Relaxed surfaces of BiRb3S3 (P213)

Miller indices refer to the conventional cell with roughly a = 9.9 Å. A slab's termination, or an adsorbate's site, needn't be the most stable one. Unless it was free, the lattice is the bulk crystal's, which may come from another functional.

A (110) slab (8 Bi, 24 Rb and 24 S atoms), relaxed in r2SCAN with the first 22 atoms held:
56
Lattice="9.8987 0 0 0 13.9988 0 0 0 29.4341" pbc="T T F"
Rb 5.543 10.499 12.128
S 2.501 9.216 12.185
Rb 4.356 2.661 12.967
Rb 6.743 6.036 12.967
Rb 9.214 9.531 12.967
Bi 2.172 13.57 12.967
Bi 2.778 6.999 13.396
S 0.354 6.301 13.702
S 4.595 13.264 13.666
Rb 8.105 0 13.93
S 1.461 1.481 14.485
S 6.41 9.018 14.949
Rb 3.156 10.499 15.504
S 5.304 4.198 15.732
S 9.544 11.234 15.768
Bi 7.727 3.5 16.038
Rb 4.264 0.969 16.467
Rb 1.794 4.463 16.467
Rb 9.305 7.839 16.467
Bi 7.121 10.928 16.467
S 7.45 1.283 17.249
Rb 0.593 0 17.306
S 6.221 2.404 8.134
Rb 3.086 3.296 8.763
S 9.728 4.061 8.893
S 5.104 11.004 8.9
Bi 7.546 10.41 8.998
Rb 9.113 0.911 9.102
Rb 4.492 7.835 9.414
Bi 7.283 4.09 9.613
Rb 1.932 11.535 9.82
Rb 5.644 0.025 10.329
Rb 0.493 6.891 10.302
S 7.462 8.292 10.405
S 2.376 0.732 10.722
S 8.477 12.028 10.737
S 3.465 5.506 11.443
S 7.416 2.698 11.793
Rb 0.656 3.436 12.049
Rb 5.606 7.063 17.385
S 2.467 7.801 17.641
S 8.414 4.993 17.991
S 7.326 9.767 18.712
S 3.527 12.47 18.697
S 2.513 2.207 19.029
Rb 5.442 3.608 19.132
Rb 0.694 10.474 19.105
Rb 6.882 12.963 19.614
Bi 2.334 6.409 19.821
Rb 9.441 2.664 20.02
Rb 4.164 9.588 20.332
Bi 2.597 0.089 20.436
S 4.779 6.438 20.541
S 0.155 13.494 20.534
Rb 8.035 7.203 20.671
S 1.272 8.095 21.301

A (100) slab (8 Bi, 24 Rb and 24 S atoms), relaxed in r2SCAN:
56
Lattice="9.8987 0 0 0 9.8987 0 0 0 34.9884" pbc="T T F"
Rb 3.925 9.427 7.935
S 2.602 6.324 7.984
Rb 5.735 5.411 8.163
S 5.168 2.389 9.142
Rb 1.759 3.324 9.511
Bi 7.614 2.092 9.78
S 8.404 4.488 9.951
S 1.513 9.491 10.082
Bi 2.428 7.116 10.334
S 4.927 7.527 10.756
Rb 8.339 8.017 10.866
Rb 4.282 0.652 11.873
Rb 5.529 4.42 11.915
S 7.444 1.46 12.235
S 2.501 3.524 12.935
Rb 0.612 0.599 13.115
Rb 9.181 4.254 13.204
S 9.527 7.447 14.039
Rb 3.099 6.741 14.374
Bi 7.095 7.748 14.726
S 6.367 5.327 14.977
S 3.455 0.343 15.054
Bi 2.755 2.771 15.347
Rb 6.709 1.794 15.681
S 0.325 2.499 16.03
Rb 0.647 9.221 16.821
Rb 9.268 5.536 16.894
S 7.364 8.442 17.156
S 2.414 6.406 17.832
Rb 4.319 9.312 18.095
Rb 5.596 5.627 18.168
S 5.274 2.45 18.959
Rb 1.76 3.155 19.307
Bi 7.704 2.178 19.641
S 8.404 4.607 19.935
S 1.418 9.521 20.012
Bi 2.146 7.1 20.262
Rb 8.049 8.107 20.614
S 4.577 7.401 20.95
Rb 4.232 0.696 21.784
Rb 5.562 4.35 21.874
S 7.45 1.425 22.054
S 2.495 3.489 22.753
Rb 0.579 0.53 23.073
Rb 9.231 4.298 23.116
Rb 3.39 6.831 24.122
S 9.876 7.321 24.233
Bi 7.377 7.732 24.655
S 6.462 5.357 24.906
S 3.455 0.461 25.037
Bi 2.665 2.857 25.209
Rb 6.709 1.625 25.478
S 0.218 2.561 25.847
Rb 0.786 9.437 26.825
S 7.552 8.524 27.004
Rb 8.875 5.421 27.053

A (201) slab (12 Bi, 36 Rb and 36 S atoms), relaxed in r2SCAN with the first 42 atoms held:
84
Lattice="9.8987 0 0 0 22.1341 0 0 0 31.123" pbc="T T F"
S 6.41 12.502 12.377
Rb 3.156 14.083 12.434
Rb 4.356 5.844 12.507
S 9.544 14.864 12.453
S 7.45 19.172 12.578
Rb 0.593 17.973 13.037
Bi 7.121 14.794 13.213
Bi 2.172 2.914 13.484
Rb 5.543 21.869 13.659
S 2.501 20.669 14.119
S 4.595 2.844 14.244
Rb 9.305 11.863 14.189
Rb 8.105 3.625 14.262
S 1.461 5.205 14.319
S 5.304 8.177 14.643
S 3.489 16.906 14.636
Rb 9.214 21.215 14.761
Bi 7.727 7.611 15.155
Rb 1.794 8.661 15.257
Rb 5.634 11.373 15.374
S 2.449 12.215 15.425
S 7.398 14.346 15.698
Rb 0.685 15.188 15.749
Rb 6.743 17.9 15.866
Bi 2.778 18.949 15.968
Rb 4.264 5.346 16.362
S 8.438 9.655 16.487
S 0.354 18.384 16.48
S 6.41 21.356 16.804
Rb 3.156 0.802 16.861
S 9.544 1.583 16.88
Rb 4.356 14.698 16.934
S 7.45 5.892 17.004
Rb 0.593 4.692 17.464
Bi 7.121 1.513 17.639
Bi 2.172 11.767 17.91
Rb 5.543 8.588 18.086
S 2.501 7.389 18.545
Rb 9.305 20.717 18.616
S 4.595 11.697 18.67
Rb 8.105 12.478 18.689
S 1.461 14.059 18.746
S 6.264 4.259 8.041
S 9.738 6.132 8.249
Rb 3.161 5.411 8.38
Rb 1.031 9.214 8.414
Bi 7.307 6.3 8.982
Rb 9.157 3.146 9.437
S 2.329 11.972 9.863
S 3.456 8.203 10.325
Rb 9.05 12.538 10.324
S 5.057 21.367 10.425
Bi 7.505 20.823 10.642
Rb 5.647 2.554 10.797
S 2.384 3.353 10.993
Rb 1.906 0.048 11.104
Rb 0.655 6.434 11.422
S 7.44 5.533 11.451
Rb 6.54 9.096 11.595
Bi 2.558 10.224 11.616
S 8.46 0.741 11.818
S 0.074 9.615 11.856
Rb 4.434 18.566 11.954
Rb 9.383 7.995 19.169
S 3.511 3.686 19.305
S 5.023 16.946 19.267
Bi 7.507 16.337 19.507
Rb 1.59 17.465 19.528
Rb 5.605 20.127 19.701
S 2.491 21.028 19.672
Rb 6.855 4.379 20.019
S 7.333 1.073 20.13
Rb 0.698 1.873 20.326
Bi 2.556 5.738 20.482
S 0.108 5.194 20.698
Rb 4.101 14.023 20.799
S 8.405 18.358 20.798
S 7.279 14.589 21.26
Rb 4.208 1.28 21.686
Bi 2.358 20.261 22.141
Rb 5.981 17.347 22.709
Rb 8.11 21.15 22.743
S 4.788 20.429 22.874
S 1.314 0.168 23.082

A (111) slab (8 Bi, 24 Rb and 24 S atoms), relaxed in r2SCAN with the first 21 atoms held:
56
Lattice="13.9988 0 0 6.9994 12.1234 0 0 0 27.33" pbc="T T F"
Bi 13.999 8.082 11.725
S 5.716 1.59 11.854
S 9.764 4.155 11.854
S 5.518 6.378 11.854
Rb 13.16 3.557 12.287
Rb 18.338 9.618 12.287
Rb 10.499 11.072 12.287
S 11.281 0.72 12.995
S 1.982 1.993 12.995
S 7.735 9.41 12.995
Rb 6.999 4.041 13.657
Rb 16.535 5.506 13.665
Rb 10.499 7.174 13.665
Rb 14.962 11.567 13.665
Rb 4.468 1.461 15.092
Rb 10.499 3.139 15.092
S 13.217 5.3 15.091
Rb 6.031 7.523 15.092
S 16.8 8.796 15.091
S 11.98 10.151 15.091
Rb 0 0 15.238
Rb 14.875 3.274 8.515
Rb 9.455 9.838 8.483
S 2.903 0.801 9.276
S 6.44 9.11 9.271
S 12.025 2.251 9.354
Rb 17.477 7.541 9.439
Rb 11.563 5.553 9.537
Rb 13.111 11.507 9.477
Rb 7.02 4.057 10.08
S 14.759 5.947 10.465
S 11.787 8.618 10.46
S 15.492 9.808 10.684
Rb 20.895 12.049 10.924
Bi 10.15 1.765 11.001
Bi 3.508 2.536 11.085
Bi 7.521 7.759 11.12
S 7.582 1.857 16.089
S 8.635 5.64 16.086
S 4.846 4.601 16.299
Bi 14.506 3.695 16.596
Bi 17.468 10.748 16.677
Rb 14.062 8.071 16.823
Bi 10.064 9.843 16.827
Bi 7.132 4.025 17.301
S 5.748 9.835 17.305
S 12.616 2.269 17.409
S 2.749 0.173 17.574
Rb 11.516 5.529 18.241
Rb 17.618 7.313 18.194
Rb 13.224 11.563 18.196
S 14.933 5.182 18.572
S 11.352 8.867 18.679
S 16.114 10.135 18.652
Rb 3.365 3.066 18.869
Rb 20.871 12.034 19.287
